Relaxed point defects in K4GeSn3O6 (R3)

Each is one defect in a periodic cell, named by the atoms that it adds and removes. Nearby atoms may have rearranged, and its site needn't be the most stable one. Unless it was free, the lattice is the bulk crystal's, which may come from another functional.

One Sn vacancy (Ge4K16O24Sn11, charge -2), loosely relaxed in r2SCAN+rVV10:
55
Lattice="11.5472 0 0 5.7736 -10.0002 0 5.7736 -3.3334 -9.5549" pbc="T T T"
Ge 5.783 -3.367 -9.415
O 11.726 -11.704 -8.618
O 7.171 -4.279 -8.51
K 11.547 -6.671 -8.388
O 15.861 -4.067 -8.441
K 14.484 -11.767 -8.345
O 10.147 -9.023 -8.324
O 14.334 -6.672 -8.296
K 17.225 -6.657 -8.332
O 10.228 -4.245 -8.252
K 20.362 -11.561 -8.111
Sn 11.674 -10.043 -7.304
Sn 8.614 -4.974 -7.196
Sn 14.499 -4.964 -7.186
Ge 17.133 -9.946 -7.126
O 18.442 -10.924 -6.434
O 15.655 -10.67 -6.107
O 17.366 -8.319 -6.12
O 10.501 -10.891 -5.983
K 5.733 -3.281 -6.018
K 14.475 -8.22 -5.94
O 15.894 -5.68 -5.851
O 8.52 -3.377 -5.91
K 11.477 -3.225 -5.946
K 8.656 -8.96 -5.788
Sn 14.421 -11.643 -4.802
Sn 17.325 -6.764 -4.819
Ge 11.552 -6.676 -4.587
K 17.488 -10.121 -3.867
O 12.932 -7.592 -3.683
O 10.086 -7.349 -3.684
O 11.699 -5.005 -3.703
K 11.194 -10.076 -3.588
K 14.477 -5.118 -3.551
K 8.727 -4.914 -3.574
O 15.973 -7.613 -3.509
O 10.113 -2.385 -3.535
O 8.452 -9.884 -3.263
Sn 11.548 -3.374 -2.453
Sn 14.386 -8.335 -2.412
Sn 8.732 -8.199 -2.306
Ge 5.783 -3.336 -2.2
O 4.267 -4.065 -1.355
O 7.131 -4.246 -1.274
O 5.858 -1.701 -1.293
K 5.667 -6.661 -1.192
K 11.574 -6.642 -1.238
K 8.71 -1.758 -1.168
K 2.965 -1.531 -1.24
O 14.345 -6.727 -1.134
O 10.21 -4.199 -1.139
O 10.22 -8.969 -1.02
Sn 2.953 -4.998 -0.034
Sn 8.633 -4.966 -0.023
Sn 5.819 -0.074 -0.009

One Ge vacancy (Ge3K16O24Sn12, charge -2), loosely relaxed in r2SCAN+rVV10:
55
Lattice="11.5472 0 0 5.7736 -10.0002 0 5.7736 -3.3334 -9.5549" pbc="T T T"
O 11.778 -11.293 -8.461
K 14.308 -11.968 -8.396
K 20.526 -11.622 -8.402
K 11.547 -6.666 -8.422
K 17.119 -6.421 -8.393
O 7.426 -4.583 -8.445
O 15.435 -4.148 -8.439
O 10.005 -8.889 -8.226
O 14.255 -6.876 -8.241
O 10.39 -4.223 -8.22
Sn 11.539 -9.86 -7.147
Sn 8.793 -5.061 -7.126
Sn 14.311 -5.087 -7.14
Ge 17.322 -9.997 -7.026
K 5.778 -3.334 -6.735
O 18.699 -10.906 -6.116
O 15.85 -10.736 -6.11
O 17.415 -8.36 -6.103
O 10.208 -10.879 -5.878
K 8.677 -8.431 -5.915
K 14.514 -8.269 -5.93
O 15.873 -5.725 -5.876
O 8.565 -3.377 -5.893
K 11.457 -3.294 -5.915
Sn 14.47 -11.656 -4.854
Sn 20.183 -11.632 -4.853
Sn 17.309 -6.711 -4.851
Ge 11.541 -6.666 -4.575
K 17.327 -10.005 -3.737
O 12.937 -7.571 -3.674
O 11.65 -5.015 -3.658
K 11.444 -10.01 -3.562
O 10.062 -7.398 -3.645
K 14.493 -5.087 -3.568
K 8.707 -4.897 -3.571
O 8.531 -10.063 -3.51
O 16.009 -7.607 -3.502
O 10.113 -2.341 -3.5
Sn 8.71 -8.34 -2.412
Sn 14.397 -8.291 -2.417
Sn 11.525 -3.38 -2.42
Ge 5.772 -3.328 -2.202
O 7.127 -4.285 -1.312
O 4.271 -4.031 -1.305
O 5.914 -1.69 -1.289
K 11.549 -6.665 -1.218
O 10.128 -9.065 -1.124
O 14.352 -6.701 -1.139
K 5.649 -6.643 -1.13
O 10.181 -4.233 -1.135
K 8.704 -1.786 -1.117
K 2.969 -1.568 -1.121
Sn 2.879 -4.946 -0.053
Sn 8.608 -5.03 -0.047
Sn 5.832 -0.032 -0.041

One O vacancy (Ge4K16O23Sn12, charge -2, atomic moments summing to 0.9 μB), loosely relaxed in r2SCAN+rVV10:
55
Lattice="11.5472 0 0 5.7736 -10.0002 0 5.7736 -3.3334 -9.5549" pbc="T T T"
Ge 11.533 -13.131 -9.231
O 15.828 -3.972 -8.451
O 10.149 -9.152 -8.35
K 11.548 -6.726 -8.392
O 7.13 -4.142 -8.439
K 14.571 -11.757 -8.333
K 20.15 -11.561 -8.345
O 14.343 -6.65 -8.325
K 17.196 -6.581 -8.349
O 10.196 -4.244 -8.296
Sn 11.571 -10.311 -7.337
Sn 8.607 -4.971 -7.199
Sn 14.444 -4.896 -7.176
Ge 17.329 -10.008 -6.993
O 18.688 -10.927 -6.076
O 15.849 -10.731 -6.102
O 17.447 -8.349 -6.129
K 8.78 -8.49 -5.969
K 14.478 -8.23 -5.975
O 10.201 -10.961 -5.92
O 15.879 -5.735 -5.912
K 5.782 -3.398 -5.897
O 8.567 -3.357 -5.899
K 11.419 -3.316 -5.937
Sn 14.46 -11.567 -4.792
Sn 17.32 -6.747 -4.834
Sn 14.392 -1.709 -4.823
Ge 11.55 -6.654 -4.602
K 17.344 -10.013 -3.673
O 12.916 -7.571 -3.709
O 10.068 -7.384 -3.716
O 11.665 -5.001 -3.699
K 11.425 -9.981 -3.615
K 14.468 -5.127 -3.553
O 8.575 -10.047 -3.545
O 15.979 -7.587 -3.531
K 8.733 -4.895 -3.549
O 10.109 -2.389 -3.511
Sn 14.385 -8.372 -2.462
Sn 8.693 -8.282 -2.434
Sn 11.548 -3.37 -2.423
Ge 5.784 -3.343 -2.208
K 11.547 -6.675 -1.278
O 7.155 -4.25 -1.303
O 4.299 -4.076 -1.324
O 5.876 -1.69 -1.336
O 14.329 -6.721 -1.166
K 5.661 -6.627 -1.245
K 2.938 -1.561 -1.167
O 10.114 -9.072 -1.133
O 10.224 -4.237 -1.121
K 8.72 -1.754 -1.141
Sn 2.939 -4.982 -0.038
Sn 8.633 -4.988 -0.022
Sn 5.779 -0.083 -0.049

One O vacancy (Ge4K16O23Sn12, charge -4, atomic moments summing to 0.9 μB), loosely relaxed in r2SCAN+rVV10:
55
Lattice="11.5472 0 0 5.7736 -10.0002 0 5.7736 -3.3334 -9.5549" pbc="T T T"
Ge 11.552 -13.119 -9.203
O 15.823 -3.999 -8.465
K 11.546 -6.765 -8.43
K 17.19 -6.6 -8.353
O 7.132 -4.172 -8.436
K 14.551 -11.786 -8.305
K 20.182 -11.53 -8.343
O 10.065 -9.161 -8.298
O 14.324 -6.668 -8.316
O 10.214 -4.244 -8.294
Sn 11.672 -10.257 -7.392
Sn 8.624 -5.042 -7.209
Sn 14.443 -4.916 -7.19
Ge 17.326 -10.002 -7.005
O 18.665 -10.928 -6.06
O 15.841 -10.73 -6.129
O 17.445 -8.337 -6.12
O 10.163 -10.974 -5.951
K 8.775 -8.502 -5.969
K 14.486 -8.235 -5.976
O 15.874 -5.727 -5.909
K 5.812 -3.375 -5.898
O 8.58 -3.387 -5.89
K 11.381 -3.3 -5.926
Sn 14.434 -11.528 -4.784
Sn 17.332 -6.712 -4.807
Sn 14.399 -1.694 -4.826
Ge 11.559 -6.659 -4.607
K 17.341 -10.003 -3.689
O 12.921 -7.566 -3.704
O 10.085 -7.403 -3.727
O 11.674 -5.001 -3.71
K 11.429 -9.985 -3.641
K 8.747 -4.862 -3.554
O 8.569 -10.048 -3.522
O 15.974 -7.586 -3.542
K 14.466 -5.153 -3.517
O 10.143 -2.369 -3.528
Sn 14.398 -8.415 -2.466
Sn 8.689 -8.256 -2.418
Sn 11.559 -3.363 -2.421
Ge 5.786 -3.352 -2.219
K 11.565 -6.662 -1.278
O 7.169 -4.254 -1.328
O 4.3 -4.071 -1.329
O 5.891 -1.683 -1.338
O 14.316 -6.721 -1.154
K 5.61 -6.596 -1.238
K 8.71 -1.79 -1.157
O 10.118 -9.072 -1.129
O 10.196 -4.174 -1.145
K 2.952 -1.559 -1.143
Sn 8.618 -5.065 -0.006
Sn 2.906 -4.93 -0.004
Sn 5.791 -0.066 -0.032

One O vacancy (Ge4K16O23Sn12, charge +1, atomic moments summing to 0.5 μB), loosely relaxed in r2SCAN+rVV10:
55
Lattice="11.5472 0 0 5.7736 -10.0002 0 5.7736 -3.3334 -9.5549" pbc="T T T"
Ge 11.513 -13.149 -9.191
O 7.123 -4.104 -8.478
K 20.083 -11.567 -8.356
K 11.549 -6.69 -8.409
O 15.834 -3.967 -8.446
K 14.609 -11.735 -8.337
O 10.185 -9.157 -8.341
O 14.354 -6.652 -8.329
K 17.225 -6.633 -8.35
O 10.188 -4.259 -8.298
Sn 11.534 -10.268 -7.301
Sn 14.482 -4.973 -7.183
Sn 8.591 -4.922 -7.212
Ge 17.316 -10 -6.989
O 18.685 -10.921 -6.084
O 15.835 -10.708 -6.077
O 17.437 -8.351 -6.122
K 8.734 -8.451 -5.966
K 14.495 -8.239 -5.972
K 11.435 -3.329 -5.951
O 10.2 -10.986 -5.946
O 15.905 -5.704 -5.909
O 8.557 -3.355 -5.918
K 5.788 -3.394 -5.791
Sn 14.494 -11.632 -4.814
Sn 20.133 -11.641 -4.813
Sn 17.315 -6.759 -4.838
Ge 11.544 -6.675 -4.597
K 17.331 -9.998 -3.675
O 12.919 -7.592 -3.712
O 10.057 -7.393 -3.705
O 11.655 -5.021 -3.712
K 11.438 -9.996 -3.572
K 14.47 -5.111 -3.563
K 8.732 -4.915 -3.568
O 8.578 -10.046 -3.54
O 15.97 -7.602 -3.536
O 10.126 -2.368 -3.51
Sn 8.726 -8.328 -2.438
Sn 14.381 -8.305 -2.442
Sn 11.538 -3.403 -2.439
Ge 5.778 -3.338 -2.207
K 11.548 -6.671 -1.26
K 5.677 -6.598 -1.276
O 7.159 -4.249 -1.325
O 4.303 -4.084 -1.31
O 5.87 -1.705 -1.311
K 8.693 -1.762 -1.18
K 2.97 -1.589 -1.185
O 10.137 -9.053 -1.133
O 14.331 -6.715 -1.148
O 10.208 -4.254 -1.128
Sn 5.767 -0.092 -0.055
Sn 2.97 -5.01 -0.049
Sn 8.615 -4.937 -0.036

One O vacancy (Ge4K16O23Sn12, charge -3, atomic moments summing to 1.4 μB), loosely relaxed in r2SCAN+rVV10:
55
Lattice="11.5472 0 0 5.7736 -10.0002 0 5.7736 -3.3334 -9.5549" pbc="T T T"
Ge 11.545 -13.105 -9.205
O 15.827 -3.981 -8.452
K 11.549 -6.766 -8.408
K 17.183 -6.59 -8.357
O 7.141 -4.15 -8.446
K 14.556 -11.751 -8.327
K 20.175 -11.545 -8.325
O 10.06 -9.164 -8.301
O 14.327 -6.656 -8.318
O 10.21 -4.232 -8.275
Sn 11.664 -10.276 -7.394
Sn 8.603 -5.005 -7.207
Sn 14.444 -4.911 -7.186
Ge 17.329 -10.003 -6.993
O 18.663 -10.936 -6.059
O 15.84 -10.717 -6.104
O 17.449 -8.344 -6.122
O 10.164 -10.975 -5.956
K 8.784 -8.499 -5.966
K 14.472 -8.24 -5.994
O 15.877 -5.735 -5.912
K 5.787 -3.374 -5.898
O 8.587 -3.376 -5.887
K 11.414 -3.314 -5.926
Sn 14.454 -11.584 -4.803
Sn 17.327 -6.734 -4.827
Sn 14.401 -1.693 -4.824
Ge 11.553 -6.654 -4.607
K 17.35 -10.007 -3.669
O 12.923 -7.571 -3.715
O 10.081 -7.396 -3.726
O 11.671 -5.004 -3.701
K 11.419 -9.985 -3.649
O 8.572 -10.043 -3.531
O 15.965 -7.602 -3.55
K 14.467 -5.125 -3.543
K 8.749 -4.886 -3.539
O 10.145 -2.368 -3.523
Sn 14.384 -8.36 -2.453
Sn 8.694 -8.261 -2.422
Sn 11.561 -3.365 -2.413
Ge 5.786 -3.351 -2.207
K 11.541 -6.656 -1.274
K 5.648 -6.6 -1.252
O 7.166 -4.255 -1.327
O 4.297 -4.077 -1.322
O 5.885 -1.693 -1.333
O 14.33 -6.727 -1.163
K 2.942 -1.562 -1.16
O 10.122 -9.082 -1.137
O 10.198 -4.181 -1.142
K 8.72 -1.788 -1.141
Sn 2.912 -4.962 -0.014
Sn 8.619 -5.049 -0.002
Sn 5.782 -0.085 -0.043

One interstitial K atom (Ge4K17O24Sn12, charge +1), loosely relaxed in r2SCAN+rVV10:
57
Lattice="11.5472 0 0 5.7736 -10.0002 0 5.7736 -3.3334 -9.5549" pbc="T T T"
Ge 11.724 -13.307 -9.518
K 11.398 -6.944 -8.971
O 16.019 -4.196 -8.81
O 7.287 -4.248 -8.59
O 11.666 -11.732 -8.493
K 20.288 -11.614 -8.423
O 10.033 -9.12 -8.405
K 17.312 -6.668 -8.442
K 14.471 -11.719 -8.291
O 14.115 -6.588 -8.341
O 10.396 -4.511 -8.179
Sn 14.733 -4.826 -7.397
Sn 11.491 -10.062 -7.287
Sn 8.619 -4.975 -7.214
Ge 17.294 -9.948 -7.007
K 12.042 -5.827 -6.545
O 18.701 -10.848 -6.154
O 17.422 -8.311 -6.155
O 15.821 -10.654 -6.054
K 5.848 -3.297 -6.082
O 10.197 -10.948 -5.969
K 8.642 -8.467 -6.018
K 14.514 -8.242 -6.024
O 15.991 -5.693 -6.038
O 8.605 -3.312 -6.013
K 11.391 -3.017 -5.985
Sn 20.139 -11.597 -4.866
Sn 14.464 -11.632 -4.837
Sn 17.294 -6.738 -4.846
Ge 11.102 -6.955 -4.221
O 11.476 -5.098 -3.988
K 17.305 -9.987 -3.66
O 12.759 -7.635 -3.659
K 14.367 -5.177 -3.718
K 11.389 -10.103 -3.577
O 8.621 -9.976 -3.603
O 15.838 -7.579 -3.645
K 8.619 -4.889 -3.633
O 10.123 -2.385 -3.567
O 9.898 -7.156 -2.885
Sn 11.505 -3.547 -2.569
Sn 14.303 -8.362 -2.506
Ge 5.738 -3.429 -2.411
Sn 8.522 -8.48 -2.198
O 4.247 -4.241 -1.568
O 7.122 -4.318 -1.467
O 5.75 -1.814 -1.443
K 5.599 -6.749 -1.266
K 8.669 -1.796 -1.301
K 2.907 -1.738 -1.291
O 14.239 -6.815 -1.181
O 10.186 -4.222 -1.15
O 9.972 -9.26 -0.961
K 11.504 -6.773 -0.901
Sn 14.424 -5.06 -0.202
Sn 8.578 -4.899 -0.088
Sn 5.748 -0.236 -0.092

One interstitial Sn atom (Ge4K16O24Sn13, charge +2), loosely relaxed in r2SCAN+rVV10:
57
Lattice="11.5472 0 0 5.7736 -10.0002 0 5.7736 -3.3334 -9.5549" pbc="T T T"
Ge 6.061 -3.505 -9.409
K 18.484 -10.866 -8.91
O 11.768 -11.735 -8.492
O 7.341 -4.345 -8.469
O 10.338 -9.253 -8.374
K 11.673 -6.721 -8.446
K 14.67 -11.8 -8.315
O 14.453 -6.655 -8.29
O 10.286 -4.389 -8.345
O 16.086 -3.975 -8.312
Sn 21.186 -11.884 -8.22
K 17.329 -6.711 -8.207
Sn 11.787 -10.022 -7.171
Sn 8.775 -5.026 -7.134
Sn 14.555 -4.978 -7.146
Ge 17.117 -9.77 -6.68
O 10.217 -11.171 -6.234
O 18.631 -10.841 -6.181
K 8.734 -8.453 -6.018
O 8.731 -3.326 -5.978
K 11.485 -3.296 -5.992
K 5.974 -3.449 -5.89
K 14.517 -8.127 -5.84
O 15.936 -5.696 -5.834
O 15.759 -10.537 -5.718
O 17.567 -8.266 -5.746
Sn 20.064 -11.658 -4.934
Ge 11.575 -6.682 -4.697
Sn 8.678 -1.711 -4.697
Sn 5.794 -6.599 -4.615
O 10.073 -7.44 -3.836
O 11.594 -5.015 -3.817
O 12.92 -7.581 -3.738
O 8.711 -10.106 -3.647
K 11.503 -10.027 -3.626
K 14.46 -5.038 -3.56
K 8.778 -4.932 -3.57
K 17.324 -9.957 -3.46
O 15.986 -7.499 -3.374
O 10.147 -2.364 -3.434
Sn 8.794 -8.404 -2.511
Sn 11.598 -3.41 -2.474
Sn 14.359 -8.198 -2.368
Ge 5.876 -3.457 -2.278
K 11.377 -6.575 -1.648
O 5.87 -1.767 -1.516
O 7.262 -4.247 -1.291
O 4.408 -4.144 -1.33
K 3.048 -1.677 -1.266
O 10.245 -9.058 -1.168
K 5.845 -6.657 -1.188
O 14.139 -6.496 -1.228
O 10.321 -4.22 -1.072
K 8.768 -1.75 -1.137
Sn 5.83 -0.276 -0.154
Sn 3.104 -4.949 -0.014
Sn 8.72 -4.936 -0.004

One interstitial Sn atom (Ge4K16O24Sn13, charge +4), loosely relaxed in r2SCAN+rVV10:
57
Lattice="11.5472 0 0 5.7736 -10.0002 0 5.7736 -3.3334 -9.5549" pbc="T T T"
Ge 11.606 -13.315 -9.551
Sn 14.479 -8.187 -9.474
Sn 20.199 -8.419 -9.429
O 7.304 -4.203 -8.759
O 11.694 -11.685 -8.577
O 15.988 -4.126 -8.541
K 14.55 -11.717 -8.431
K 20.258 -11.664 -8.425
K 17.317 -6.582 -8.443
O 10.378 -4.389 -8.443
O 10.036 -9.191 -8.114
O 14.415 -6.633 -8.112
K 11.586 -6.791 -8.044
Sn 8.748 -4.996 -7.419
Sn 14.516 -4.767 -7.291
Sn 11.507 -10.237 -7.159
Ge 17.134 -9.758 -6.966
K 6.239 -3.409 -6.615
O 18.608 -10.788 -6.305
O 15.772 -10.577 -6.058
O 17.258 -8.116 -6.065
O 8.775 -3.383 -6.124
K 8.582 -8.212 -5.959
K 11.426 -3.339 -6.039
O 10.212 -11.549 -5.776
K 14.324 -8.216 -5.843
O 15.893 -4.936 -5.475
Sn 14.452 -11.704 -4.928
Sn 19.808 -11.444 -4.885
Sn 5.712 -6.617 -4.654
Ge 11.439 -6.658 -4.561
Sn 4.508 -3.218 -4.322
K 11.389 -9.875 -3.651
O 9.934 -7.367 -3.723
O 11.483 -5.002 -3.703
O 8.428 -9.94 -3.639
K 17.114 -9.886 -3.576
O 12.786 -7.57 -3.586
K 8.707 -4.88 -3.608
O 10.066 -2.325 -3.568
O 15.811 -7.422 -3.519
K 14.08 -5.28 -3.301
Sn 11.469 -3.339 -2.492
Sn 8.649 -8.261 -2.423
Sn 14.298 -8.308 -2.385
Ge 5.735 -3.366 -1.809
O 5.907 -1.631 -1.571
O 7.161 -4.268 -1.313
K 2.919 -1.567 -1.314
O 10.091 -9.09 -1.217
K 11.449 -6.635 -1.242
O 4.228 -4.092 -1.219
K 8.749 -1.691 -1.24
K 5.632 -6.692 -1.137
O 10.166 -4.128 -1.102
O 14.252 -6.746 -1.038
Sn 11.557 -10.044 -0.166

One interstitial Sn atom (Ge4K16O24Sn13, charge -2), loosely relaxed in r2SCAN+rVV10:
57
Lattice="11.5472 0 0 5.7736 -10.0002 0 5.7736 -3.3334 -9.5549" pbc="T T T"
Sn 22.061 -12.609 -9.507
Sn 14.503 -8.308 -9.515
O 7.352 -4.419 -8.571
K 14.385 -11.871 -8.394
K 11.595 -6.705 -8.41
O 11.777 -11.455 -8.27
O 9.99 -8.948 -8.294
O 14.325 -6.683 -8.251
K 17.166 -6.452 -8.291
O 10.352 -4.302 -8.288
K 19.726 -11.086 -8.195
O 15.715 -4.025 -8.091
Sn 8.731 -5.044 -7.243
Sn 11.414 -9.873 -7.087
Sn 14.3 -4.981 -7.052
Ge 17.14 -9.939 -6.873
K 5.789 -3.299 -6.143
O 10.021 -10.91 -5.985
O 15.655 -10.651 -6.02
O 17.282 -8.292 -6.014
O 8.583 -3.405 -5.97
O 18.48 -10.871 -5.909
K 8.609 -8.366 -5.853
K 14.377 -8.217 -5.88
K 11.385 -3.328 -5.885
O 15.766 -5.681 -5.766
Sn 20.069 -11.645 -4.806
Sn 8.638 -1.724 -4.763
Sn 17.207 -6.678 -4.718
Ge 11.436 -6.718 -4.636
O 11.501 -5.057 -3.808
O 10.004 -7.475 -3.692
O 12.884 -7.536 -3.734
O 8.637 -10.022 -3.605
K 17.236 -9.974 -3.608
K 11.428 -9.922 -3.592
K 14.315 -5.122 -3.556
K 8.793 -4.986 -3.55
O 10.122 -2.381 -3.497
O 15.943 -7.561 -3.371
Sn 11.641 -3.334 -2.389
Sn 8.601 -8.439 -2.291
Sn 14.294 -8.286 -2.336
Ge 5.965 -3.365 -2.22
K 11.421 -6.645 -1.397
O 4.459 -4.164 -1.392
K 3.428 -1.745 -1.405
O 7.287 -4.283 -1.292
O 6.067 -1.721 -1.281
K 5.752 -6.552 -1.156
O 14.109 -6.572 -1.164
O 10.218 -9.104 -1.148
O 10.282 -4.204 -1.052
K 8.794 -1.815 -1.137
Ge 0.892 -0.678 -0.782
Sn 2.913 -4.838 -0.142
Sn 5.875 -0.055 -0.037

One interstitial Sn atom (Ge4K16O24Sn13, charge -4), loosely relaxed in r2SCAN+rVV10:
57
Lattice="11.5472 0 0 5.7736 -10.0002 0 5.7736 -3.3334 -9.5549" pbc="T T T"
Sn 17.219 -13.174 -9.531
Sn 8.635 -8.189 -9.549
Ge 17.235 -4.491 -9.45
K 20.453 -11.542 -8.375
O 10.132 -8.936 -8.352
K 11.566 -6.554 -8.443
O 14.255 -6.641 -8.366
K 16.994 -7.138 -8.265
O 10.107 -4.173 -8.28
O 15.782 -4.026 -8.339
K 14.521 -11.685 -8.189
O 11.913 -11.477 -8.058
O 7.008 -4.846 -8.129
Sn 14.374 -4.976 -7.189
Sn 11.548 -9.782 -7.065
Sn 8.705 -5.086 -7.053
Ge 17.3 -10.056 -6.948
O 18.678 -11.012 -6.192
K 5.747 -3.319 -6.171
O 15.834 -10.761 -5.977
O 17.456 -8.43 -5.996
K 14.484 -8.22 -5.952
O 15.835 -5.79 -5.951
O 10.172 -10.803 -5.919
O 8.534 -3.383 -5.862
K 11.463 -3.321 -5.927
K 8.644 -8.524 -5.673
Sn 17.323 -6.708 -4.851
Sn 14.437 -1.809 -4.906
Ge 11.762 -6.536 -4.789
Sn 8.684 -1.669 -4.716
O 10.277 -7.272 -4.142
O 11.716 -4.907 -3.768
K 17.411 -10.019 -3.669
O 13.035 -7.509 -3.737
O 15.911 -7.521 -3.627
K 8.87 -5.002 -3.588
K 14.424 -5.045 -3.625
O 8.481 -10.43 -3.532
K 11.139 -9.714 -3.508
O 10.114 -2.355 -3.414
Sn 14.455 -8.239 -2.371
Sn 11.561 -3.379 -2.3
Ge 5.681 -3.047 -2.181
Sn 8.301 -7.898 -2.065
K 5.46 -5.998 -1.659
K 11.453 -6.7 -1.564
O 7.097 -3.998 -1.37
O 5.864 -1.454 -1.263
O 14.281 -6.497 -1.221
O 10.149 -4.396 -1.172
O 4.172 -3.765 -1.236
O 10.027 -8.912 -1.094
K 8.624 -1.756 -1.124
K 2.872 -1.361 -1.136
Sn 6.027 -8.732 -0.555
Sn 8.474 -5.101 -0.137

One interstitial Sn atom (Ge4K16O24Sn13, charge +1, atomic moments summing to 0.5 μB), loosely relaxed in r2SCAN+rVV10:
57
Lattice="11.5472 0 0 5.7736 -10.0002 0 5.7736 -3.3334 -9.5549" pbc="T T T"
Ge 6.091 -3.507 -9.454
K 18.694 -10.747 -8.84
K 11.71 -6.68 -8.45
O 7.386 -4.341 -8.509
O 16.127 -4.219 -8.519
O 10.357 -9.067 -8.396
O 11.706 -11.858 -8.343
K 14.627 -11.787 -8.292
O 14.484 -6.806 -8.268
O 10.323 -4.337 -8.316
K 17.329 -6.72 -8.243
Sn 21.11 -12.227 -8.08
Sn 11.713 -10.008 -7.207
Sn 14.533 -5.069 -7.162
Sn 8.788 -5.014 -7.151
Ge 17.09 -9.792 -6.703
O 10.234 -10.958 -6.116
O 18.595 -10.812 -6.146
K 8.734 -8.437 -6.025
O 8.72 -3.338 -5.955
K 11.51 -3.285 -5.983
K 5.959 -3.419 -5.889
O 17.521 -8.255 -5.802
K 14.482 -8.155 -5.828
O 15.941 -5.675 -5.823
O 15.731 -10.547 -5.735
Sn 20.098 -11.638 -4.968
Ge 11.567 -6.681 -4.693
Sn 8.67 -1.716 -4.682
Sn 5.792 -6.612 -4.628
O 10.061 -7.422 -3.816
O 11.596 -5.017 -3.808
O 12.913 -7.568 -3.728
O 8.65 -10.085 -3.628
K 11.477 -10.014 -3.627
K 14.455 -5.017 -3.59
K 8.784 -4.935 -3.567
K 17.333 -9.972 -3.496
O 15.989 -7.517 -3.386
O 10.158 -2.368 -3.435
Sn 8.747 -8.374 -2.515
Sn 11.609 -3.42 -2.466
Sn 14.362 -8.184 -2.348
Ge 5.918 -3.398 -2.277
K 11.395 -6.627 -1.606
O 4.408 -4.082 -1.415
O 5.934 -1.727 -1.442
O 14.169 -6.433 -1.276
O 7.251 -4.262 -1.289
K 3.071 -1.635 -1.296
O 10.176 -9.069 -1.175
K 5.773 -6.693 -1.139
O 10.318 -4.252 -1.101
K 8.779 -1.786 -1.128
Sn 3.129 -4.868 -0.06
Sn 5.826 -0.174 -0.139
Sn 8.727 -5.021 -0.043

One interstitial Sn atom (Ge4K16O24Sn13, charge +3, atomic moments summing to 0.7 μB), loosely relaxed in r2SCAN+rVV10:
57
Lattice="11.5472 0 0 5.7736 -10.0002 0 5.7736 -3.3334 -9.5549" pbc="T T T"
Ge 11.614 -13.307 -9.516
Sn 8.687 -8.388 -9.489
Sn 14.505 -8.236 -9.426
O 7.315 -4.19 -8.735
O 11.707 -11.687 -8.536
O 16.003 -4.13 -8.515
K 14.571 -11.723 -8.42
K 20.278 -11.67 -8.445
K 17.339 -6.564 -8.439
O 10.365 -4.36 -8.42
O 10.068 -9.159 -8.165
K 11.617 -6.776 -8.188
O 14.465 -6.661 -8.078
Sn 8.739 -4.976 -7.39
Sn 14.525 -4.793 -7.259
Sn 11.448 -10.235 -7.12
Ge 17.098 -9.662 -7.042
O 18.717 -10.468 -6.56
K 6.241 -3.401 -6.53
O 17.216 -8.048 -6.08
O 8.775 -3.367 -6.086
O 15.905 -10.623 -6.014
K 8.588 -8.165 -5.976
K 11.425 -3.393 -6.029
O 10.118 -11.544 -5.808
K 14.32 -8.234 -5.828
O 15.872 -4.962 -5.472
Sn 19.624 -11.373 -5.017
Sn 14.501 -11.675 -4.906
Sn 5.682 -6.573 -4.654
Ge 11.429 -6.679 -4.561
Sn 4.347 -3.193 -4.314
O 8.444 -9.932 -3.693
O 9.923 -7.357 -3.71
O 11.48 -5.017 -3.706
K 11.355 -9.928 -3.647
O 12.759 -7.618 -3.577
K 8.697 -4.873 -3.558
K 17.116 -9.866 -3.525
O 15.799 -7.447 -3.512
O 10.073 -2.333 -3.517
K 14.059 -5.331 -3.304
Sn 11.488 -3.367 -2.465
Sn 8.633 -8.291 -2.435
Sn 14.287 -8.328 -2.374
Ge 5.814 -3.42 -1.942
O 5.894 -1.676 -1.534
O 4.295 -4.146 -1.275
K 2.943 -1.605 -1.326
O 10.082 -9.12 -1.234
K 11.442 -6.659 -1.219
O 7.181 -4.265 -1.158
K 8.739 -1.737 -1.189
K 5.655 -6.693 -1.109
O 10.18 -4.173 -1.082
O 14.23 -6.761 -1.036
Sn 5.791 -0.069 -0.186

One interstitial Sn atom (Ge4K16O24Sn13, charge -1, atomic moments summing to 0.5 μB), loosely relaxed in r2SCAN+rVV10:
57
Lattice="11.5472 0 0 5.7736 -10.0002 0 5.7736 -3.3334 -9.5549" pbc="T T T"
Sn 14.482 -8.31 -9.512
Sn 21.987 -12.626 -9.422
O 7.326 -4.393 -8.566
K 14.448 -11.829 -8.355
K 11.591 -6.703 -8.411
O 11.801 -11.489 -8.309
O 9.996 -8.958 -8.299
K 17.178 -6.507 -8.259
O 10.332 -4.301 -8.306
K 19.687 -11.042 -8.206
O 14.307 -6.723 -8.227
O 15.761 -4.142 -8.136
Sn 8.732 -5.038 -7.243
Sn 11.412 -9.913 -7.123
Sn 14.318 -5.008 -7.059
Ge 17.133 -9.936 -6.865
K 5.797 -3.329 -6.151
O 10.018 -10.937 -6.019
O 15.654 -10.649 -6.004
O 17.287 -8.296 -6.007
O 8.597 -3.408 -5.974
O 18.477 -10.87 -5.906
K 8.61 -8.365 -5.867
K 14.376 -8.224 -5.866
K 11.39 -3.318 -5.905
O 15.764 -5.692 -5.752
Sn 20.072 -11.636 -4.82
Sn 8.614 -1.725 -4.779
Sn 17.208 -6.687 -4.713
Ge 11.435 -6.669 -4.612
O 12.856 -7.511 -3.74
O 9.992 -7.411 -3.664
O 11.514 -5.012 -3.739
O 8.662 -10.017 -3.612
K 17.236 -9.975 -3.621
K 11.449 -9.943 -3.606
K 8.735 -4.967 -3.564
K 14.345 -5.097 -3.547
O 10.084 -2.373 -3.484
O 15.933 -7.57 -3.372
Sn 14.271 -8.266 -2.351
Sn 11.574 -3.369 -2.426
Sn 8.662 -8.425 -2.337
Ge 5.97 -3.368 -2.229
K 3.451 -1.757 -1.458
O 4.464 -4.165 -1.406
K 11.435 -6.642 -1.336
O 7.279 -4.297 -1.293
O 6.073 -1.726 -1.287
O 10.23 -9.102 -1.16
K 5.735 -6.557 -1.161
O 14.118 -6.562 -1.176
K 8.762 -1.822 -1.117
O 10.271 -4.188 -1.039
Ge 0.979 -0.577 -0.733
Sn 2.94 -4.836 -0.147
Sn 5.881 -0.065 -0.043
